Relaxed point defects in TiZnN2 (P21)

Each is one defect in a periodic cell, named by the atoms that it adds and removes. Nearby atoms may have rearranged, and its site needn't be the most stable one. Unless it was free, the lattice is the bulk crystal's, which may come from another functional.

Ti in place of one N atom (N63Ti33Zn32, charge +6, atomic moments summing to 0.9 μB), loosely relaxed in r2SCAN+rVV10:
128
Lattice="3.5526 0 -11.3477 6.4424 -10.4321 -0.0008 -6.4424 -10.4321 0.0008" pbc="T T T"
Zn 6.635 -10.327 -10.45
N 6.483 -8.202 -10.5
Zn 0.224 -5.169 -10.458
N 3.417 -3.194 -10.458
N 3.33 -18.863 -10.429
Ti 3.51 -15.731 -10.362
N 3.44 -13.768 -10.386
N 6.751 -13.586 -10.395
Ti 3.547 -10.494 -10.382
Ti -2.928 -10.411 -10.413
N 3.472 -8.516 -10.403
Ti 3.426 -5.151 -10.4
Zn 0.182 -15.62 -10.329
N 0.288 -13.589 -10.298
N 0.302 -8.345 -10.258
Zn 0.272 -10.289 -10.127
Ti 1.675 -18.28 -9.556
N 4.908 -5.856 -9.573
N 5.013 -16.184 -9.472
Ti 1.838 -13.098 -9.457
N 8.333 -11.05 -9.473
N -1.438 -10.927 -9.5
Ti 1.859 -7.829 -9.459
Ti 1.789 -2.61 -9.491
N 1.878 -16.359 -9.407
Zn 5.138 -12.976 -9.379
Zn -1.37 -12.939 -9.388
N 1.945 -11.131 -9.424
N 5.022 -10.944 -9.45
Zn -1.364 -7.733 -9.365
N 1.898 -5.873 -9.409
Zn 5.061 -7.784 -9.032
N 1.667 -18.907 -7.703
Ti 1.775 -15.672 -7.562
Zn 5.033 -15.558 -7.578
N 1.727 -13.725 -7.618
Ti 1.845 -10.479 -7.555
Zn -1.441 -10.372 -7.574
Ti 8.223 -10.45 -7.613
N 1.757 -8.518 -7.627
Ti 1.754 -5.248 -7.557
Zn 4.959 -5.139 -7.611
N 1.695 -3.291 -7.644
N -1.408 -13.582 -7.507
N 5.042 -13.573 -7.484
Zn 4.999 -10.41 -7.527
N -1.377 -8.366 -7.433
N 5.002 -8.42 -7.267
Zn 3.335 -18.142 -6.948
N 0.218 -16.295 -6.714
N 0.262 -11.09 -6.709
N 6.724 -11.081 -6.683
Ti 0.131 -13.044 -6.648
Zn 3.4 -12.994 -6.601
Ti 6.578 -13.017 -6.638
N -3.124 -10.974 -6.631
Ti 0.198 -7.898 -6.604
Ti 6.592 -7.796 -6.591
N 0.232 -5.967 -6.648
N 3.301 -5.745 -6.582
Zn 3.364 -2.611 -6.643
N 3.316 -16.203 -6.549
N 3.327 -10.976 -6.533
Zn 3.326 -7.774 -6.488
N 0.259 -18.78 -4.762
Zn 0.114 -15.612 -4.79
N 0.205 -13.576 -4.785
Ti -3.136 -10.59 -4.774
Zn 0.216 -10.499 -4.823
Zn 6.549 -10.384 -4.78
Zn 0.15 -5.108 -4.788
N 0.178 -3.112 -4.774
Ti 3.334 -15.482 -4.74
N 3.248 -13.577 -4.658
Ti 3.373 -10.429 -4.674
Zn -1.631 -7.288 -4.689
Ti 3.342 -5.193 -4.735
N 3.226 -3.224 -4.675
N 3.159 -8.477 -4.588
N 0.019 -8.415 -4.627
N -3.019 -8.659 -4.37
N -1.548 -16.149 -3.886
Zn 4.943 -7.736 -3.859
N -1.552 -5.58 -3.876
Ti 1.766 -18.216 -3.816
N 1.808 -16.277 -3.76
Zn -1.477 -13.112 -3.849
N -1.473 -11.005 -3.828
N 4.934 -10.932 -3.848
Ti 1.679 -2.62 -3.772
Ti 1.705 -13.042 -3.749
Zn 4.963 -12.935 -3.738
N -4.671 -11.097 -3.665
N 1.782 -11.085 -3.662
Ti 1.63 -7.843 -3.693
N 1.752 -5.899 -3.739
Ti -1.627 -9.283 -3.019
N 1.476 -18.807 -2.002
Zn -1.564 -15.634 -1.986
Zn 4.93 -10.348 -1.961
N 5.011 -8.328 -1.963
Ti 1.756 -15.754 -1.875
N 1.685 -13.796 -1.923
Ti -4.633 -10.261 -1.926
Zn -1.55 -5.2 -1.909
Ti 1.597 -5.225 -1.921
N 1.585 -3.274 -1.923
N 5.014 -13.586 -1.846
N -1.473 -13.461 -1.829
Ti 1.732 -10.464 -1.813
N 1.584 -8.468 -1.821
Zn -1.648 -11.469 -1.639
N -2.743 -9.871 -1.483
Zn 3.482 -7.683 -1.08
Ti -0.031 -18.235 -0.95
N 3.278 -10.928 -0.99
N -3.17 -5.927 -1.004
N 3.127 -5.673 -0.988
Ti 0.031 -2.549 -0.956
N 0.088 -16.253 -0.918
Zn -3.184 -13.603 -0.863
Ti 0.159 -13.217 -0.87
Zn 3.355 -12.953 -0.928
N 0.265 -0.547 -0.929
N 0.208 -11.274 -0.841
Zn -3.243 -7.888 -0.802
N 0.141 -5.947 -0.827
Ti 1.099 -7.559 -0.174

Ti in place of one Zn atom (N128Ti65Zn63, charge +2), relaxed in r2SCAN+rVV10:
256
Lattice="-9.9949 0 11.3485 2.8898 10.4321 11.3469 -2.8898 10.4321 -11.3469" pbc="T T T"
Ti -2.946 10.398 -10.412
Ti -4.661 10.401 -7.583
N -6.169 9.766 -6.685
Zn -3.062 7.796 -6.574
N -3.054 9.894 -6.616
Zn -3.041 13.029 -6.579
Zn -6.313 10.456 -4.752
N -3.164 7.17 -4.661
Ti -3.053 10.418 -4.698
N -3.151 12.344 -4.663
N -1.515 9.9 -3.851
N -1.503 15.107 -3.854
N -1.506 4.69 -3.848
Ti -4.719 7.789 -3.784
Zn -1.477 7.886 -3.751
N -7.953 9.894 -3.846
Ti -4.71 13.001 -3.787
Zn -1.477 13.115 -3.755
N -4.632 9.751 -3.73
Ti -4.735 5.179 -1.869
Zn -1.57 5.292 -1.939
N -4.831 7.157 -1.935
N -1.468 7.306 -1.852
Ti -11.182 10.401 -1.872
Ti -4.734 10.396 -1.869
Zn -8.015 10.504 -1.943
Zn -1.565 10.506 -1.928
N -4.833 12.37 -1.938
N -1.467 12.518 -1.862
Ti -4.735 15.61 -1.876
Zn -1.573 15.721 -1.949
N -1.478 17.737 -1.863
N -7.919 12.516 -1.849
N -3.224 4.705 -0.978
Ti -6.42 7.788 -0.952
N -9.677 9.917 -0.97
N -3.224 9.919 -0.981
Ti -6.422 13.004 -0.951
N -3.225 15.136 -0.984
Zn -3.133 7.905 -0.921
N -6.33 9.763 -0.904
Zn -3.133 13.124 -0.928
N -6.331 14.974 -0.907
N -0.12 1.9 0.905
Zn -3.308 5.303 0.927
N -0.102 7.14 0.914
N -6.55 7.158 0.911
Zn -9.705 10.518 0.911
Zn -3.293 10.519 0.928
N -6.551 12.369 0.914
N -0.106 12.382 0.907
Zn -3.312 15.726 0.922
N -0.11 17.61 0.91
N -3.227 2.101 0.978
Ti -6.461 5.18 0.957
Ti -0.022 5.172 0.96
N -9.653 7.328 0.979
N -3.21 7.312 0.985
Ti -6.449 10.396 0.954
Ti -0.018 10.405 0.959
N -9.656 12.516 0.995
N -3.214 12.53 0.979
Ti -6.466 15.609 0.953
Ti -0.024 15.624 0.953
N -3.225 17.743 0.975
Ti -1.721 2.567 1.867
Zn -4.884 2.686 1.948
N -1.612 4.535 1.933
N -4.968 4.697 1.862
Ti -8.137 7.79 1.873
Ti -1.7 7.789 1.877
Zn -11.311 7.854 1.916
N -1.605 9.763 1.939
N -11.404 9.938 1.931
N -4.96 9.913 1.859
Ti -8.138 13 1.88
Ti -1.706 13.012 1.872
N -8.056 14.964 1.943
N -1.61 14.991 1.934
N -4.972 15.13 1.86
Ti -1.723 18.222 1.86
N -1.627 20.22 1.912
Zn -4.86 7.898 1.95
N -8.046 9.771 1.951
Zn -4.862 13.118 1.951
N -1.819 1.906 3.721
N -1.802 7.127 3.726
N -8.248 7.159 3.729
N -1.809 12.368 3.724
N -1.818 17.596 3.718
Ti -8.166 5.19 3.791
Ti -1.724 5.173 3.788
Zn -4.964 5.284 3.767
Ti -11.409 10.395 3.78
Ti -8.134 10.408 3.785
Ti -1.725 10.407 3.79
Zn -4.942 10.503 3.764
N -11.386 12.306 3.841
N -8.239 12.355 3.752
Ti -8.185 15.604 3.79
Ti -1.735 15.625 3.784
Zn -4.974 15.716 3.765
N -4.94 2.075 3.855
N -4.929 7.287 3.853
N -11.375 7.352 3.856
N -4.934 12.503 3.854
N -4.946 17.722 3.853
N -9.759 9.792 4.646
Ti -3.407 2.603 4.72
N -3.272 4.538 4.659
N -9.723 4.576 4.663
Ti -9.821 7.799 4.724
Ti -3.388 7.815 4.714
N -3.27 9.756 4.663
Ti -9.821 13.007 4.722
Ti -3.394 13.04 4.715
N -9.741 14.915 4.66
N -3.277 14.984 4.66
Ti -3.412 18.246 4.714
Zn -6.59 2.628 4.766
N -0.19 4.614 4.768
N -6.642 4.668 4.781
Zn -6.564 7.834 4.772
Zn -0.136 7.845 4.76
N -6.64 9.88 4.773
N -0.197 9.882 4.776
Zn -6.555 13.071 4.787
Zn -0.141 13.079 4.76
N -6.655 15.1 4.773
N -0.199 15.128 4.773
Zn -6.596 18.275 4.764
N -3.352 2.058 6.577
Zn -9.852 5.235 6.597
Ti -6.594 5.21 6.641
Zn -3.41 5.231 6.586
Ti -0.15 5.199 6.625
N -9.799 7.287 6.571
N -3.347 7.268 6.571
Ti -6.588 10.429 6.644
Zn -3.407 10.45 6.585
Ti -0.152 10.432 6.631
Zn -9.845 10.468 6.637
N -9.784 12.493 6.553
N -3.347 12.49 6.569
Ti -6.594 15.649 6.634
Zn -9.854 15.658 6.582
Zn -3.411 15.665 6.587
Ti -0.154 15.651 6.639
N -3.355 17.706 6.57
N -6.718 1.936 6.688
N -0.271 7.137 6.677
N -6.718 7.156 6.692
N -6.705 12.369 6.7
N -0.273 12.375 6.68
N -6.718 17.586 6.688
N -5.056 4.679 7.499
N -5.056 9.895 7.499
N 1.387 9.893 7.493
N -5.059 15.115 7.495
Ti -8.264 2.578 7.558
Zn -5.032 2.674 7.59
N -8.183 4.538 7.629
N -1.734 4.521 7.617
Ti -8.258 7.792 7.569
Ti -1.816 7.788 7.555
Zn -5.018 7.885 7.587
Zn 1.416 7.887 7.569
N -1.737 9.748 7.618
N -8.186 9.754 7.619
Ti -8.245 13.016 7.568
Ti -1.819 13.012 7.558
Zn -5.01 13.111 7.592
Zn 1.415 13.113 7.573
N -8.18 14.965 7.622
N -1.738 14.973 7.622
Ti -8.267 18.225 7.556
Zn -5.031 18.321 7.584
N -8.389 1.936 9.415
Zn -5.125 5.289 9.406
N -8.382 7.155 9.415
N -1.944 7.15 9.406
Zn -5.121 10.506 9.408
Zn 1.302 10.51 9.387
N -8.38 12.378 9.409
N -1.943 12.37 9.408
Zn -5.119 15.721 9.401
N -8.391 17.594 9.411
Ti -8.286 5.179 9.484
N -5.029 7.302 9.492
Ti -8.286 10.4 9.483
Ti -1.853 10.395 9.468
N -5.026 12.519 9.493
N 1.413 12.522 9.484
Ti -8.288 15.618 9.477
N -5.024 17.735 9.49
Ti -9.979 2.569 10.387
Zn -6.69 2.692 10.423
N -6.779 4.7 10.377
Ti -9.968 7.788 10.403
Ti -3.532 7.785 10.394
Zn -6.686 7.906 10.431
Zn -0.256 7.907 10.408
N -9.881 9.762 10.446
N -3.444 9.759 10.443
N -6.778 9.92 10.371
N -0.339 9.918 10.359
Ti -9.969 13.01 10.395
Ti -3.53 13.003 10.396
Zn -6.683 13.131 10.426
Zn -0.255 13.128 10.41
N -9.885 14.985 10.445
N -3.442 14.978 10.444
N -6.778 15.144 10.366
Ti -9.982 18.218 10.387
Zn -6.688 18.335 10.407
N -9.887 4.537 10.451
N -9.896 20.204 10.46
Zn -0.458 10.527 12.248
Zn -6.869 5.291 12.286
N -3.669 7.148 12.256
N -6.774 7.301 12.335
Ti -3.584 10.394 12.303
Zn -6.86 10.523 12.28
N -3.668 12.367 12.257
N -6.775 12.537 12.331
Zn -6.849 15.736 12.269
N -8.528 4.65 13.224
Ti -5.265 7.785 13.224
N -8.521 9.915 13.213
N -2.087 9.91 13.212
Ti -5.263 13.011 13.221
N -8.521 15.159 13.21
Zn -8.43 2.659 13.266
Zn -8.421 7.904 13.301
Zn -1.995 7.897 13.291
N -5.17 9.76 13.289
Zn -8.423 13.135 13.297
N -5.164 14.989 13.287
Zn -8.528 5.28 15.116
N -5.373 7.124 15.077
Ti -5.292 10.411 15.137
Zn -8.522 10.519 15.115
Zn -2.102 10.505 15.114
N -5.372 12.371 15.075
Zn -8.521 15.739 15.115
N -8.487 7.274 15.201
N -8.489 12.525 15.201
N -6.837 9.763 16.008
Ti -6.954 7.825 16.061
N -3.764 9.881 16.127
Ti -6.954 13.057 16.062
N -6.901 7.261 17.913
Zn -6.967 10.456 17.928
N -6.902 12.497 17.916
Ti -3.711 10.428 17.983
N -5.298 9.753 18.977

Zn in place of one Ti atom (N128Ti63Zn65, charge -2), relaxed in r2SCAN+rVV10:
256
Lattice="-9.9949 0 11.3485 2.8898 10.4321 11.3469 -2.8898 10.4321 -11.3469" pbc="T T T"
Ti -2.905 10.404 -10.39
Ti -4.611 10.409 -7.558
N -6.157 9.773 -6.682
Zn -3.022 7.852 -6.59
N -3.083 9.888 -6.57
Zn -3.012 13.075 -6.595
Zn -6.298 10.456 -4.758
N -3.162 7.158 -4.666
Ti -3.039 10.439 -4.715
N -3.16 12.379 -4.661
N -1.504 4.686 -3.852
N -1.501 9.905 -3.856
Ti -4.708 7.799 -3.787
Zn -1.47 7.901 -3.773
N -7.941 9.904 -3.845
Ti -4.705 13.016 -3.783
Zn -1.457 13.127 -3.773
N -1.518 15.13 -3.839
N -4.624 9.758 -3.722
Zn -1.575 10.517 -1.952
Ti -4.737 5.184 -1.874
Zn -1.574 5.298 -1.948
N -4.832 7.157 -1.936
N -1.479 7.312 -1.865
Ti -11.177 10.403 -1.868
Ti -4.739 10.405 -1.871
Zn -8.012 10.515 -1.941
N -4.833 12.379 -1.93
N -1.477 12.529 -1.86
Ti -4.735 15.625 -1.867
Zn -1.574 15.731 -1.942
N -1.47 17.745 -1.858
N -7.914 12.528 -1.847
N -3.226 4.71 -0.981
Ti -6.42 7.792 -0.95
N -9.666 9.924 -0.978
N -3.226 9.928 -0.98
N -3.226 15.146 -0.972
Zn -3.138 7.916 -0.927
N -6.33 9.765 -0.901
Ti -6.42 13.022 -0.939
Zn -3.136 13.137 -0.92
N -6.326 14.99 -0.911
N -0.109 1.943 0.903
Zn -3.303 5.304 0.928
N -6.55 7.149 0.909
N -0.12 7.165 0.898
Zn -9.738 10.537 0.931
Zn -3.312 10.525 0.929
N -6.54 12.368 0.911
N -0.111 12.374 0.903
Zn -3.317 15.733 0.941
N -0.103 17.59 0.907
N -3.214 2.1 0.981
Ti -6.465 5.176 0.955
Ti -0.024 5.189 0.951
N -9.655 7.309 0.984
N -3.22 7.316 0.979
Ti -6.468 10.406 0.961
Ti -0.025 10.401 0.95
N -9.651 12.536 0.989
N -3.218 12.534 0.986
Ti -6.47 15.634 0.967
Ti -0.02 15.617 0.954
N -3.207 17.75 0.981
N -8.042 14.981 1.844
Ti -1.702 2.575 1.874
Zn -4.866 2.684 1.948
N -1.613 4.546 1.933
N -4.966 4.697 1.858
Ti -8.145 7.787 1.877
Ti -1.708 7.793 1.872
Zn -11.305 7.904 1.949
Zn -4.871 7.903 1.95
N -8.051 9.754 1.937
N -1.613 9.766 1.934
N -11.405 9.913 1.857
N -4.969 9.913 1.863
Ti -1.705 13.006 1.876
Ti -8.134 13.057 1.887
N -1.604 14.978 1.936
N -4.964 15.139 1.879
Ti -1.7 18.225 1.874
N -1.605 20.2 1.936
Zn -4.876 13.137 1.961
N -1.812 1.933 3.726
N -8.252 7.132 3.727
N -1.817 7.148 3.724
N -8.221 12.358 3.732
N -1.805 12.357 3.727
N -1.803 17.583 3.725
Ti -8.172 5.174 3.787
Ti -1.733 5.187 3.786
Zn -4.97 5.28 3.767
Ti -8.167 10.422 3.787
Ti -1.732 10.4 3.788
Zn -11.391 10.528 3.766
Zn -4.974 10.506 3.77
N -11.38 12.509 3.843
Zn -8.173 15.649 3.802
Ti -1.722 15.623 3.787
Zn -4.995 15.717 3.794
N -4.932 2.078 3.853
N -11.373 7.287 3.851
N -4.937 7.285 3.853
N -4.922 12.5 3.861
N -4.922 17.741 3.855
Ti -3.395 2.607 4.718
N -3.283 4.546 4.663
Ti -9.835 7.824 4.713
Ti -3.4 7.82 4.715
N -9.715 9.757 4.66
N -3.278 9.758 4.664
Ti -3.391 13.04 4.717
Ti -9.827 13.095 4.709
N -9.805 14.955 4.692
N -3.252 14.979 4.664
Zn -6.602 18.272 4.739
Ti -3.391 18.261 4.715
Zn -6.585 2.615 4.765
N -6.644 4.658 4.776
N -0.22 4.676 4.778
Zn -6.585 7.846 4.762
Zn -0.133 7.841 4.758
N -6.642 9.877 4.776
N -0.205 9.885 4.777
Zn -6.574 13.123 4.769
Zn -0.138 13.062 4.76
N -6.567 15.107 4.839
N -0.189 15.101 4.776
Zn -9.859 15.656 6.549
N -3.347 2.064 6.578
Zn -9.852 5.231 6.58
Ti -6.597 5.207 6.633
Zn -3.411 5.233 6.587
Ti -0.157 5.221 6.635
N -9.793 7.27 6.568
N -3.349 7.272 6.572
Ti -6.595 10.429 6.632
Ti -0.155 10.43 6.634
Zn -9.849 10.474 6.574
Zn -3.415 10.454 6.586
N -9.784 12.494 6.583
N -3.344 12.489 6.576
Ti -0.151 15.649 6.631
Ti -6.595 15.655 6.612
Zn -3.418 15.668 6.583
N -3.345 17.713 6.575
N -6.714 1.938 6.691
N -6.716 7.147 6.684
N -0.275 7.164 6.688
N -6.705 12.354 6.698
N -0.27 12.371 6.684
N -6.717 17.62 6.675
N -5.059 4.681 7.496
N -5.056 9.89 7.495
N 1.379 9.899 7.501
N -5.043 15.123 7.508
Ti -8.262 2.575 7.564
Zn -5.025 2.676 7.592
N -8.185 4.533 7.617
N -1.742 4.541 7.627
Ti -8.264 7.793 7.556
Ti -1.821 7.799 7.559
Zn -5.027 7.888 7.584
Zn 1.431 7.888 7.574
N -8.184 9.746 7.617
N -1.741 9.757 7.622
Ti -8.258 13.018 7.555
Ti -1.817 13.013 7.558
Zn -5.03 13.132 7.577
Zn 1.417 13.113 7.583
N -8.193 14.969 7.63
N -1.731 14.97 7.622
Ti -8.261 18.228 7.553
Zn -5.034 18.324 7.579
N -8.383 1.944 9.418
Zn -5.121 5.293 9.406
N -8.392 7.16 9.405
N -1.938 7.167 9.411
Zn -5.128 10.511 9.393
Zn 1.319 10.51 9.403
N -8.388 12.373 9.414
N -1.938 12.378 9.41
Zn -5.131 15.728 9.391
N -8.382 17.593 9.416
Ti -8.297 5.184 9.47
N -5.026 7.307 9.49
Ti -8.292 10.401 9.464
Ti -1.842 10.406 9.473
N -5.024 12.523 9.489
N 1.416 12.523 9.488
Ti -8.287 15.618 9.466
N -5.025 17.745 9.495
N -6.787 4.714 10.349
Ti -9.972 2.579 10.395
Zn -6.684 2.708 10.443
N -9.894 4.548 10.437
Ti -9.977 7.797 10.389
Ti -3.53 7.8 10.396
Zn -6.69 7.907 10.425
Zn -0.243 7.913 10.421
N -9.889 9.768 10.436
N -3.439 9.774 10.429
N -6.782 9.924 10.355
N -0.335 9.925 10.369
Ti -9.974 13.013 10.391
Ti -3.53 13.008 10.391
Zn -6.692 13.129 10.415
Zn -0.244 13.13 10.422
N -9.886 14.984 10.443
N -3.439 14.98 10.443
N -6.778 15.139 10.367
Ti -9.968 18.227 10.394
Zn -6.692 18.344 10.424
N -9.885 20.2 10.444
N -3.65 7.186 12.249
Zn -6.827 5.305 12.283
N -6.786 7.32 12.32
Ti -3.565 10.402 12.293
Zn -6.858 10.517 12.264
Zn -0.411 10.52 12.277
N -3.656 12.376 12.25
N -6.77 12.53 12.325
Zn -6.854 15.73 12.271
N -8.525 4.709 13.188
Ti -5.269 7.804 13.225
N -8.525 9.922 13.2
N -2.072 9.919 13.207
Ti -5.259 12.991 13.223
N -8.518 15.129 13.205
Zn -8.406 2.698 13.303
Zn -8.418 7.898 13.296
Zn -1.979 7.899 13.294
N -5.158 9.795 13.258
Zn -8.422 13.115 13.293
N -5.16 14.966 13.284
Zn -8.489 5.288 15.116
N -5.381 7.292 15.059
Ti -5.284 10.37 15.132
Zn -8.522 10.498 15.112
Zn -2.071 10.503 15.113
N -5.363 12.342 15.072
Zn -8.511 15.715 15.112
N -8.496 7.299 15.189
N -8.489 12.505 15.197
N -6.841 9.793 16.029
N -6.827 14.962 16.008
Ti -6.944 7.839 16.051
N -3.741 9.907 16.127
Ti -6.945 13.02 16.059
N -6.896 7.279 17.92
Zn -6.966 10.457 17.945
N -6.904 12.497 17.925
Ti -3.704 10.426 17.984
N -5.294 9.764 18.976
